Relaxed structures from a DFT study of the etch step *Zr + *OH + HF(g) → *Zr-F + H2O(g) (HF turning OH into H2O) on hydroxylated monoclinic ZrO2(-111), with 4.5 bridging OH per nm²

They can include metastable forms and reference structures, such as a clean host or a free molecule. Learned potentials proposed many of the starting structures, and made any amorphous part.

A slab (FH13O78Zr36), relaxed in r2SCAN+rVV10 with the first 45 atoms held:
128
Lattice="11.9703 0 0 -4.9808 11.1149 0 0 0 25" pbc="T T F"
H 0.136 2.003 6.001
H 6.455 5.707 6.001
H 0.808 9.414 6
H 7.439 2.711 6.131
H 1.79 6.416 6.131
H -3.862 10.115 6.135
O -0.314 2.757 6.399
O 6.005 6.461 6.4
O 0.357 10.167 6.4
O 7.946 3.331 6.665
O 2.297 7.037 6.664
O -3.355 10.739 6.665
O 10.665 0.424 7.316
O 5.014 4.129 7.315
O -0.636 7.834 7.316
O 4.149 0.677 7.63
O 8.146 0.699 7.563
Zr 9.684 2.355 7.648
O -1.501 4.382 7.631
O 2.496 4.404 7.561
Zr 4.033 6.059 7.648
O -3.155 8.109 7.562
O 4.819 8.087 7.63
Zr -1.617 9.764 7.647
Zr 3.741 2.632 8.046
Zr -1.91 6.337 8.046
Zr 4.411 10.042 8.046
Zr 6.226 0.108 8.101
Zr 0.575 3.813 8.1
Zr 6.894 7.518 8.101
O 1.751 2.014 8.175
O 8.07 5.719 8.178
O 2.42 9.424 8.178
Zr 0.501 0.4 8.405
Zr 6.821 4.106 8.405
Zr 1.17 7.811 8.405
O 5.89 2.14 8.743
O 0.24 5.845 8.743
O 6.559 9.55 8.743
O -0.659 2.231 9.026
O 5.661 5.936 9.027
O 0.01 9.641 9.027
O 8.57 3.07 9.241
O 2.919 6.775 9.241
O -2.731 10.48 9.241
O 3.799 3.012 9.988
O -1.851 6.716 9.987
O 4.465 10.427 9.995
O 6.694 0.197 10.327
O 1.036 3.901 10.317
O 7.347 7.609 10.315
O 0.241 0.317 10.545
O 6.559 4.017 10.544
O 0.912 7.723 10.547
Zr 5.565 2.027 10.844
Zr -0.086 5.735 10.846
Zr 6.218 9.45 10.861
O 4.251 0.462 11.005
O -1.404 4.17 11.009
O 4.91 7.874 11.013
Zr -0.285 2.34 11.172
Zr 6.035 6.05 11.164
Zr 0.393 9.752 11.172
Zr 8.617 3.562 11.251
Zr 2.967 7.26 11.266
Zr -2.678 10.959 11.25
O 9.743 1.734 11.421
O 4.089 5.43 11.418
O -1.553 9.132 11.413
Zr 8.441 0.151 11.612
Zr 2.777 3.867 11.583
Zr -2.878 7.568 11.574
O 1.789 1.872 11.869
O 8.084 5.591 11.87
O 2.445 9.28 11.892
O 7.309 1.997 12.121
O 1.649 5.695 12.118
O -3.989 9.401 12.094
O 4.539 2.877 12.444
O -1.113 6.578 12.444
O 5.199 10.282 12.471
O -0.189 2.863 13.198
O 6.083 6.539 13.195
O 0.441 10.234 13.201
O 8.978 3.712 13.379
O 3.334 7.359 13.402
O -2.279 11.079 13.379
O 8.071 0.034 13.719
O 2.444 3.741 13.691
O -3.21 7.462 13.674
Zr 1.55 1.754 13.978
Zr 7.824 5.505 14.016
Zr 2.196 9.183 14.032
O 0.274 0.176 14.114
Zr 7.748 2.091 14.305
O 6.58 3.886 14.265
Zr 2.108 5.777 14.338
O 0.931 7.568 14.277
Zr -3.555 9.491 14.302
Zr 4.591 3.257 14.383
Zr -1.058 6.971 14.379
Zr 5.273 10.691 14.451
O 9.817 1.574 14.632
Zr -1.39 3.578 14.731
O 4.179 5.217 14.794
Zr 4.96 7.251 14.79
O -1.468 8.924 14.785
O 6.519 8.896 14.839
Zr -0.683 10.944 14.787
O 5.826 1.489 14.866
O 0.182 5.154 14.876
O 3.303 1.76 15.129
O -2.347 5.489 15.12
O 3.993 9.162 15.126
O 0.232 2.354 15.844
O 6.698 6.278 15.765
O 1.052 9.964 15.769
O 8.681 3.12 16.015
O 2.997 6.835 16.037
O -2.686 10.537 16.004
H -0.419 1.163 16.316
H 7.206 6.902 16.294
H 1.564 10.585 16.297
H 1.827 0.136 16.45
H 8.235 3.861 16.442
H 2.545 7.585 16.439
H 0.711 2.834 16.528
F 11.113 0.274 16.559

A slab (FH13O78Zr36), relaxed in r2SCAN+rVV10 with the first 45 atoms held:
128
Lattice="11.9703 0 0 -4.9808 11.1149 0 0 0 25" pbc="T T F"
H 0.136 2.003 6.001
H 6.455 5.707 6.001
H 0.808 9.414 6
H 7.439 2.711 6.131
H 1.79 6.416 6.131
H -3.862 10.115 6.135
O -0.314 2.757 6.399
O 6.005 6.461 6.4
O 0.357 10.167 6.4
O 7.946 3.331 6.665
O 2.297 7.037 6.664
O -3.355 10.739 6.665
O 10.665 0.424 7.316
O 5.014 4.129 7.315
O -0.636 7.834 7.316
O 4.149 0.677 7.63
O 8.146 0.699 7.563
Zr 9.684 2.355 7.648
O -1.501 4.382 7.631
O 2.496 4.404 7.561
Zr 4.033 6.059 7.648
O -3.155 8.109 7.562
O 4.819 8.087 7.63
Zr -1.617 9.764 7.647
Zr 3.741 2.632 8.046
Zr -1.91 6.337 8.046
Zr 4.411 10.042 8.046
Zr 6.226 0.108 8.101
Zr 0.575 3.813 8.1
Zr 6.894 7.518 8.101
O 1.751 2.014 8.175
O 8.07 5.719 8.178
O 2.42 9.424 8.178
Zr 0.501 0.4 8.405
Zr 6.821 4.106 8.405
Zr 1.17 7.811 8.405
O 5.89 2.14 8.743
O 0.24 5.845 8.743
O 6.559 9.55 8.743
O -0.659 2.231 9.026
O 5.661 5.936 9.027
O 0.01 9.641 9.027
O 8.57 3.07 9.241
O 2.919 6.775 9.241
O -2.731 10.48 9.241
O 3.797 3.011 9.989
O -1.854 6.721 9.987
O 4.467 10.424 9.987
O 6.685 0.196 10.318
O 1.034 3.901 10.315
O 7.355 7.607 10.318
O 0.24 0.315 10.544
O 6.561 4.02 10.547
O 0.91 7.724 10.546
Zr 5.563 2.03 10.844
Zr -0.088 5.736 10.843
Zr 6.231 9.441 10.844
O 4.247 0.464 11.008
O -1.404 4.168 11.014
O 4.915 7.872 11.008
Zr -0.287 2.34 11.168
Zr 6.037 6.046 11.172
Zr 0.386 9.749 11.169
Zr 8.619 3.558 11.265
Zr 2.969 7.259 11.264
Zr -2.681 10.972 11.263
O 9.742 1.725 11.422
O 4.094 5.427 11.421
O -1.558 9.142 11.425
Zr 8.423 0.157 11.584
Zr 2.772 3.863 11.584
Zr -2.876 7.572 11.584
O 1.765 1.879 11.879
O 8.096 5.582 11.885
O 2.446 9.282 11.881
O 7.303 1.996 12.112
O 1.652 5.695 12.11
O -3.992 9.411 12.109
O 4.536 2.87 12.444
O -1.116 6.589 12.433
O 5.199 10.281 12.436
O -0.228 2.833 13.207
O 6.095 6.545 13.197
O 0.447 10.244 13.197
O 8.998 3.664 13.399
O 3.346 7.36 13.393
O -2.286 11.112 13.407
O 8.088 0.045 13.686
O 2.456 3.746 13.686
O -3.206 7.463 13.688
Zr 1.5 1.79 14.023
Zr 7.85 5.49 14.026
Zr 2.203 9.183 14.022
O 0.263 0.165 14.195
O 0.94 7.587 14.248
Zr 7.768 2.084 14.325
O 6.589 3.884 14.251
Zr 2.108 5.785 14.334
Zr -3.542 9.5 14.326
Zr 4.61 3.273 14.375
Zr -1.05 6.966 14.37
Zr 5.266 10.672 14.373
O 9.824 1.51 14.786
Zr -1.347 3.552 14.804
O 0.175 5.209 14.822
O 4.196 5.221 14.791
Zr 4.97 7.245 14.79
O -1.45 8.934 14.77
Zr -0.671 10.932 14.786
O 5.828 1.493 14.854
O 6.519 8.909 14.874
O -2.331 5.475 15.124
O 3.998 9.17 15.113
O 3.309 1.787 15.205
O 0.374 2.559 15.715
O 6.712 6.267 15.761
O 1.068 9.962 15.761
O 8.657 3.141 16.029
O 3 6.845 16.02
O -2.663 10.528 16.027
H 7.219 6.874 16.31
H 1.573 10.565 16.317
H 8.208 3.888 16.439
H 2.547 7.588 16.435
H 1.89 0.106 16.545
H 2.873 1.974 16.577
H 0.84 2.661 16.558
F 2.435 2.076 17.464

A slab (FH11O77Zr36), relaxed in r2SCAN+rVV10 with the first 45 atoms held:
125
Lattice="11.9703 0 0 -4.9808 11.1149 0 0 0 25" pbc="T T F"
H 0.136 2.003 6.001
H 6.455 5.707 6.001
H 0.808 9.414 6
H 7.439 2.711 6.131
H 1.79 6.416 6.131
H -3.862 10.115 6.135
O -0.314 2.757 6.399
O 6.005 6.461 6.4
O 0.357 10.167 6.4
O 7.946 3.331 6.665
O 2.297 7.037 6.664
O -3.355 10.739 6.665
O 10.665 0.424 7.316
O 5.014 4.129 7.315
O -0.636 7.834 7.316
O 4.149 0.677 7.63
O 8.146 0.699 7.563
Zr 9.684 2.355 7.648
O -1.501 4.382 7.631
O 2.496 4.404 7.561
Zr 4.033 6.059 7.648
O -3.155 8.109 7.562
O 4.819 8.087 7.63
Zr -1.617 9.764 7.647
Zr 3.741 2.632 8.046
Zr -1.91 6.337 8.046
Zr 4.411 10.042 8.046
Zr 6.226 0.108 8.101
Zr 0.575 3.813 8.1
Zr 6.894 7.518 8.101
O 1.751 2.014 8.175
O 8.07 5.719 8.178
O 2.42 9.424 8.178
Zr 0.501 0.4 8.405
Zr 6.821 4.106 8.405
Zr 1.17 7.811 8.405
O 5.89 2.14 8.743
O 0.24 5.845 8.743
O 6.559 9.55 8.743
O -0.659 2.231 9.026
O 5.661 5.936 9.027
O 0.01 9.641 9.027
O 8.57 3.07 9.241
O 2.919 6.775 9.241
O -2.731 10.48 9.241
O 3.799 3.008 9.99
O -1.863 6.699 9.99
O 4.477 10.414 9.983
O 6.68 0.197 10.309
O 1.028 3.904 10.326
O 7.354 7.598 10.323
O 0.237 0.315 10.548
O 6.57 4.022 10.545
O 0.902 7.718 10.54
Zr 5.543 2.034 10.833
Zr -0.088 5.741 10.847
Zr 6.236 9.437 10.855
O 4.246 0.466 11.022
O 4.919 7.875 11.025
O -1.4 4.166 11.051
Zr -0.273 2.337 11.198
Zr 6.038 6.041 11.178
Zr 0.379 9.744 11.165
Zr 8.635 3.568 11.272
Zr 2.969 7.258 11.258
Zr -2.688 10.966 11.259
O 9.732 1.729 11.441
O 4.091 5.432 11.405
O -1.567 9.134 11.406
Zr 8.432 0.135 11.543
Zr 2.776 3.867 11.591
Zr -2.881 7.567 11.592
O 1.802 1.874 11.86
O 8.093 5.565 11.913
O 2.438 9.274 11.86
O 7.297 1.995 12.095
O 1.655 5.704 12.111
O -4.006 9.407 12.109
O -1.116 6.607 12.434
O 5.21 10.306 12.448
O 4.587 2.92 12.452
O -0.217 2.754 13.221
O 6.073 6.504 13.212
O 0.431 10.221 13.188
O 3.338 7.368 13.393
O -2.331 11.06 13.395
O 8.957 3.646 13.489
O 8.084 0.02 13.619
O 2.453 3.747 13.671
O -3.23 7.473 13.683
Zr 1.541 1.766 14.021
Zr 2.177 9.173 14.013
Zr 7.825 5.482 14.068
Zr 7.709 2.019 14.177
O 0.221 0.177 14.261
Zr 2.12 5.788 14.325
O 0.93 7.586 14.262
Zr -3.579 9.5 14.33
Zr 4.6 3.259 14.405
Zr -1.077 6.98 14.377
Zr 5.219 10.724 14.396
O 6.623 3.84 14.467
O 5.833 1.439 14.818
O 0.172 5.221 14.789
O 4.175 5.219 14.79
Zr 4.96 7.272 14.796
O -1.484 8.931 14.8
O 6.456 8.93 14.845
Zr -0.691 10.935 14.783
Zr -1.261 3.62 14.889
O 9.577 1.563 14.999
O 3.35 1.749 15.108
O -2.363 5.503 15.108
O 3.968 9.208 15.111
O 0.527 2.576 15.674
O 6.678 6.317 15.763
O 1.054 9.961 15.755
O 3.013 6.867 16.018
O -2.686 10.556 16.023
H 1.57 10.578 16.285
H 1.848 0.19 16.431
H 7.185 6.803 16.42
H 2.56 7.613 16.427
H 0.606 2.636 16.628
F 10.348 3.522 16.802

A slab (FH11O77Zr36), relaxed in r2SCAN+rVV10 with the first 45 atoms held:
125
Lattice="11.9703 0 0 -4.9808 11.1149 0 0 0 25" pbc="T T F"
H 0.14 2 6
H 6.45 5.71 6
H 0.81 9.41 6
H 7.44 2.71 6.13
H 1.79 6.42 6.13
H -3.86 10.11 6.13
O -0.31 2.76 6.4
O 6.01 6.46 6.4
O 0.36 10.17 6.4
O 7.95 3.33 6.66
O 2.3 7.04 6.66
O -3.36 10.74 6.67
O 10.67 0.42 7.32
O 5.01 4.13 7.32
O -0.64 7.83 7.32
O 4.15 0.68 7.63
O 8.15 0.7 7.56
Zr 9.68 2.35 7.65
O -1.5 4.38 7.63
O 2.5 4.4 7.56
Zr 4.03 6.06 7.65
O -3.15 8.11 7.56
O 4.82 8.09 7.63
Zr -1.62 9.76 7.65
Zr 3.74 2.63 8.05
Zr -1.91 6.34 8.05
Zr 4.41 10.04 8.05
Zr 6.23 0.11 8.1
Zr 0.57 3.81 8.1
Zr 6.89 7.52 8.1
O 1.75 2.01 8.18
O 8.07 5.72 8.18
O 2.42 9.42 8.18
Zr 0.5 0.4 8.41
Zr 6.82 4.11 8.4
Zr 1.17 7.81 8.41
O 5.89 2.14 8.74
O 0.24 5.85 8.74
O 6.56 9.55 8.74
O -0.66 2.23 9.03
O 5.66 5.94 9.03
O 0.01 9.64 9.03
O 8.57 3.07 9.24
O 2.92 6.78 9.24
O -2.73 10.48 9.24
O 3.801 3.031 9.98
O -1.853 6.723 9.996
O 4.474 10.431 9.991
O 6.685 0.192 10.309
O 1.032 3.905 10.31
O 7.358 7.607 10.326
O 0.239 0.31 10.546
O 6.564 4.027 10.544
O 0.917 7.731 10.549
Zr 5.56 2.031 10.836
Zr -0.09 5.742 10.845
Zr 6.231 9.44 10.856
O 4.244 0.459 10.994
O -1.405 4.174 11.005
O 4.915 7.879 11.005
Zr -0.28 2.337 11.141
Zr 6.046 6.046 11.192
Zr 0.386 9.753 11.17
Zr 8.615 3.571 11.268
Zr 2.973 7.27 11.264
Zr -2.678 10.96 11.259
O 9.752 1.736 11.437
O 4.101 5.436 11.445
O -1.557 9.134 11.429
Zr 8.429 0.167 11.579
Zr 2.771 3.869 11.572
Zr -2.88 7.562 11.605
O 1.773 1.874 11.869
O 8.107 5.584 11.904
O 2.45 9.3 11.892
O 7.304 1.989 12.082
O 1.658 5.711 12.107
O -3.998 9.401 12.124
O 4.485 2.834 12.411
O -1.099 6.589 12.452
O 5.211 10.312 12.455
O -0.193 2.877 13.167
O 6.124 6.615 13.199
O 0.453 10.274 13.198
O 9.01 3.654 13.409
O 3.362 7.392 13.397
O -2.311 11.069 13.392
O 8.121 0.097 13.693
O 2.455 3.765 13.681
O -3.196 7.449 13.715
Zr 1.561 1.775 14.011
O 6.527 3.907 13.976
Zr 2.199 9.216 14.03
Zr 7.856 5.467 14.074
O 0.255 0.213 14.246
Zr 7.716 2.121 14.298
Zr 4.589 3.283 14.335
Zr 2.147 5.813 14.324
O 0.953 7.61 14.262
Zr -3.552 9.493 14.337
Zr -1.037 6.973 14.39
Zr 5.254 10.736 14.395
Zr -1.263 3.556 14.709
O 4.195 5.233 14.8
Zr 4.992 7.294 14.774
O -1.458 8.937 14.794
O 6.485 8.947 14.835
Zr -0.689 10.956 14.786
O 5.826 1.538 14.853
O 9.796 1.613 14.943
O 0.239 5.21 14.861
O 3.325 1.764 15.107
O -2.267 5.422 15.095
O 3.989 9.226 15.119
O 0.434 2.576 15.742
O 6.704 6.272 15.74
O 1.063 10.009 15.763
F 8.119 3.317 15.926
O 3.034 6.877 16.029
O -2.665 10.563 16.02
H 0.95 3.209 16.253
H 1.57 10.621 16.307
H 1.861 0.195 16.426
H 2.583 7.627 16.433
H 6.607 5.644 16.463

A slab (FH11O77Zr36), relaxed in r2SCAN+rVV10 with the first 45 atoms held:
125
Lattice="11.9703 0 0 -4.9808 11.1149 0 0 0 25" pbc="T T F"
H 0.14 2 6
H 6.45 5.71 6
H 0.81 9.41 6
H 7.44 2.71 6.13
H 1.79 6.42 6.13
H -3.86 10.11 6.13
O -0.31 2.76 6.4
O 6.01 6.46 6.4
O 0.36 10.17 6.4
O 7.95 3.33 6.66
O 2.3 7.04 6.66
O -3.36 10.74 6.67
O 10.67 0.42 7.32
O 5.01 4.13 7.32
O -0.64 7.83 7.32
O 4.15 0.68 7.63
O 8.15 0.7 7.56
Zr 9.68 2.35 7.65
O -1.5 4.38 7.63
O 2.5 4.4 7.56
Zr 4.03 6.06 7.65
O -3.15 8.11 7.56
O 4.82 8.09 7.63
Zr -1.62 9.76 7.65
Zr 3.74 2.63 8.05
Zr -1.91 6.34 8.05
Zr 4.41 10.04 8.05
Zr 6.23 0.11 8.1
Zr 0.57 3.81 8.1
Zr 6.89 7.52 8.1
O 1.75 2.01 8.18
O 8.07 5.72 8.18
O 2.42 9.42 8.18
Zr 0.5 0.4 8.41
Zr 6.82 4.11 8.4
Zr 1.17 7.81 8.41
O 5.89 2.14 8.74
O 0.24 5.85 8.74
O 6.56 9.55 8.74
O -0.66 2.23 9.03
O 5.66 5.94 9.03
O 0.01 9.64 9.03
O 8.57 3.07 9.24
O 2.92 6.78 9.24
O -2.73 10.48 9.24
O 3.798 3.011 9.993
O -1.853 6.721 9.99
O 4.468 10.423 9.992
O 6.688 0.198 10.32
O 1.036 3.9 10.319
O 7.355 7.607 10.318
O 0.243 0.315 10.549
O 6.562 4.021 10.542
O 0.912 7.725 10.55
Zr 5.563 2.033 10.845
Zr -0.087 5.736 10.845
Zr 6.232 9.44 10.846
O 4.249 0.464 11.015
O -1.405 4.17 11.009
O 4.916 7.875 11.017
Zr -0.283 2.341 11.17
Zr 6.038 6.046 11.172
Zr 0.388 9.751 11.172
Zr 8.62 3.558 11.259
Zr 2.969 7.261 11.267
Zr -2.679 10.964 11.262
O 9.742 1.728 11.419
O 4.092 5.432 11.417
O -1.558 9.137 11.42
Zr 8.426 0.16 11.59
Zr 2.777 3.867 11.587
Zr -2.877 7.571 11.586
O 1.779 1.873 11.891
O 8.095 5.579 11.887
O 2.448 9.285 11.888
O 7.305 1.998 12.116
O 1.652 5.699 12.113
O -3.999 9.406 12.114
O 4.544 2.884 12.443
O -1.113 6.589 12.436
O 5.216 10.297 12.444
O -0.224 2.835 13.191
O 6.092 6.542 13.198
O 0.445 10.244 13.199
O 9.012 3.665 13.399
O 3.34 7.36 13.399
O -2.309 11.072 13.395
O 8.098 0.049 13.693
O 2.447 3.751 13.687
O -3.207 7.459 13.689
Zr 1.534 1.783 14.016
Zr 7.844 5.49 14.027
Zr 2.196 9.185 14.028
O 6.595 3.881 14.248
O 0.277 0.18 14.281
Zr 7.768 2.084 14.332
Zr 2.107 5.781 14.341
O 0.938 7.582 14.27
Zr -3.532 9.496 14.332
Zr 4.603 3.26 14.383
Zr -1.054 6.963 14.375
Zr 5.275 10.669 14.383
O 9.844 1.516 14.803
Zr -1.356 3.55 14.777
O 0.172 5.185 14.821
O 4.191 5.217 14.793
Zr 4.966 7.243 14.79
O -1.461 8.926 14.787
Zr -0.678 10.949 14.791
O 5.85 1.494 14.874
O 6.514 8.902 14.868
O 3.327 1.755 15.105
O -2.334 5.475 15.124
O 3.995 9.172 15.116
F 0.391 2.578 15.675
O 6.709 6.267 15.765
O 1.063 9.972 15.766
O 8.658 3.144 16.03
O 3.003 6.841 16.031
O -2.629 10.543 16.037
H 7.217 6.883 16.302
H 1.572 10.592 16.299
H 8.209 3.897 16.432
H 2.548 7.588 16.437
H 1.914 0.18 16.452

A slab (FH11O77Zr36), relaxed in r2SCAN+rVV10 with the first 45 atoms held:
125
Lattice="11.9703 0 0 -4.9808 11.1149 0 0 0 25" pbc="T T F"
H 0.136 2.003 6.001
H 6.455 5.707 6.001
H 0.808 9.414 6
H 7.439 2.711 6.131
H 1.79 6.416 6.131
H -3.862 10.115 6.135
O -0.314 2.757 6.399
O 6.005 6.461 6.4
O 0.357 10.167 6.4
O 7.946 3.331 6.665
O 2.297 7.037 6.664
O -3.355 10.739 6.665
O 10.665 0.424 7.316
O 5.014 4.129 7.315
O -0.636 7.834 7.316
O 4.149 0.677 7.63
O 8.146 0.699 7.563
Zr 9.684 2.355 7.648
O -1.501 4.382 7.631
O 2.496 4.404 7.561
Zr 4.033 6.059 7.648
O -3.155 8.109 7.562
O 4.819 8.087 7.63
Zr -1.617 9.764 7.647
Zr 3.741 2.632 8.046
Zr -1.91 6.337 8.046
Zr 4.411 10.042 8.046
Zr 6.226 0.108 8.101
Zr 0.575 3.813 8.1
Zr 6.894 7.518 8.101
O 1.751 2.014 8.175
O 8.07 5.719 8.178
O 2.42 9.424 8.178
Zr 0.501 0.4 8.405
Zr 6.821 4.106 8.405
Zr 1.17 7.811 8.405
O 5.89 2.14 8.743
O 0.24 5.845 8.743
O 6.559 9.55 8.743
O -0.659 2.231 9.026
O 5.661 5.936 9.027
O 0.01 9.641 9.027
O 8.57 3.07 9.241
O 2.919 6.775 9.241
O -2.731 10.48 9.241
O 3.788 3.011 9.98
O -1.861 6.7 10
O 4.475 10.428 9.99
O 6.68 0.183 10.306
O 1.027 3.906 10.306
O 7.359 7.596 10.336
O 0.244 0.308 10.541
O 6.568 4.029 10.541
O 0.911 7.724 10.547
Zr 5.558 2.03 10.842
Zr -0.097 5.734 10.848
Zr 6.229 9.442 10.861
O 4.251 0.464 11.044
O -1.409 4.166 11.041
O 4.922 7.882 11.029
Zr -0.268 2.327 11.127
Zr 6.039 6.041 11.179
Zr 0.391 9.741 11.17
Zr 8.611 3.542 11.283
Zr 2.968 7.272 11.26
Zr -2.676 10.953 11.257
O 9.759 1.73 11.441
O 4.082 5.454 11.397
O -1.571 9.122 11.402
Zr 8.426 0.163 11.575
Zr 2.777 3.881 11.574
Zr -2.877 7.553 11.613
O 1.792 1.869 11.862
O 8.095 5.551 11.931
O 2.459 9.297 11.884
O 7.296 1.985 12.068
O 1.649 5.709 12.113
O -3.998 9.396 12.128
O 4.559 2.982 12.402
O -1.103 6.586 12.469
O 5.224 10.32 12.461
O -0.172 2.87 13.138
O 6.082 6.495 13.215
O 0.418 10.128 13.188
O 3.329 7.381 13.395
O -2.309 11.069 13.393
O 8.919 3.608 13.484
O 8.128 0.065 13.679
O 2.444 3.748 13.675
O -3.22 7.432 13.725
Zr 1.566 1.767 14.013
Zr 2.175 9.194 14.035
Zr 7.818 5.454 14.08
O 0.249 0.212 14.236
Zr 2.145 5.807 14.324
O 0.939 7.587 14.345
Zr -3.555 9.493 14.331
Zr 7.677 1.999 14.393
Zr 4.57 3.25 14.36
Zr -1.061 6.952 14.414
Zr 5.253 10.736 14.407
O 5.664 1.413 14.451
O 6.597 3.835 14.513
Zr -1.229 3.549 14.657
O 0.211 5.19 14.843
O 4.175 5.239 14.761
Zr 4.965 7.278 14.797
O -1.48 8.902 14.808
Zr -0.688 10.95 14.772
O 9.822 1.659 14.947
O 6.488 8.954 14.854
O -2.328 5.383 15.144
O 3.998 9.206 15.101
O 3.294 1.788 15.161
O 0.428 2.572 15.728
O 1.101 10.106 15.742
O 6.69 6.334 15.77
O 3.057 6.871 16.035
O -2.678 10.553 16.014
H 1.621 10.805 16.174
F 7.529 1.521 16.307
H 0.951 3.185 16.255
H 1.858 0.187 16.427
H 7.193 6.881 16.381
H 2.617 7.622 16.45
